Monoclinic Ag4Au4Se3S from first principles

This crystal was modelled from AgAuS (P21/m; itself a constructed crystal) by replacing 75% of the S by Se in an ordered pattern.

Method
We optimised the atoms and lattice with plane-wave HSE06 in our DFT code, keeping the symmetry. We then ran G0W0@r2SCAN (VASP) on the result. For comparison we relaxed it with r2SCAN (our DFT code).

Computing times, on virtual CPUs of a shared AMD EPYC server
Method | k-points | One run
HSE06 (our DFT code) | 3×2×2 | 67 s on 2 CPUs
r2SCAN (our DFT code) | 5×4×4 | 3.2 min on 1 CPU
G0W0@r2SCAN (VASP) | 3×2×2 | not given
evGW0@r2SCAN (VASP) | 2×2×2 | not given
One run is the wall time to compute the 12-atom cell from scratch, at fixed geometry with those k-points, plus any analysis of its bands, orbitals and charges, which differs between methods. Semilocal runs correct the energies, forces and stresses of HSE06 (our DFT code) for a coarse k-mesh, and a single run's time leaves them out.

The G0W0@r2SCAN k-mesh misses a band edge, which was reached by a step of 0.08 eV along the r2SCAN bands. The formation energy's elemental references include the S8 molecule. The HSE06 k-mesh is coarse, which can put its gap about 0.05 eV off.

Structure
data_Ag4Au4Se3S
_symmetry_space_group_name_H-M 'Cm'
_symmetry_Int_Tables_number 8
_cell_length_a 9.339
_cell_length_b 12.019
_cell_length_c 6.505
_cell_angle_alpha 90
_cell_angle_beta 119.05
_cell_angle_gamma 90
loop_
_atom_site_label
_atom_site_fract_x
_atom_site_fract_y
_atom_site_fract_z
S1 0.6185 0 0.2136
Se1 0.1336 0 0.2041
Se2 0.1208 0.2505 0.7956
Ag1 0.3771 0.1242 0.9996
Ag2 0.377 0.3751 0.9988
Au1 0.1219 0.3766 0.4976
Au2 0.1271 0.1253 0.4997

Properties
Band gap (eV): HSE06 gives 1.57, G0W0@r2SCAN gives 1.34, r2SCAN gives 0.75
Formation energy (eV/atom): HSE06 gives −0.138, r2SCAN gives −0.095
Volume per atom (Å³): HSE06 gives 26.60, r2SCAN gives 24.48
Harmonic-mean electron mass (m_e): r2SCAN gives 0.165

In HSE06 the gap is indirect. The self-consistent evGW0@r2SCAN in the program VASP gives a band gap of 1.29 eV. PBEsol in our DFT code disagrees on the band gap, giving 0.02 eV.

Stability
At 0 K, HSE06 finds no imaginary vibration at the zone centre, though PBEsol in our DFT code finds a vibration that is very soft or unstable.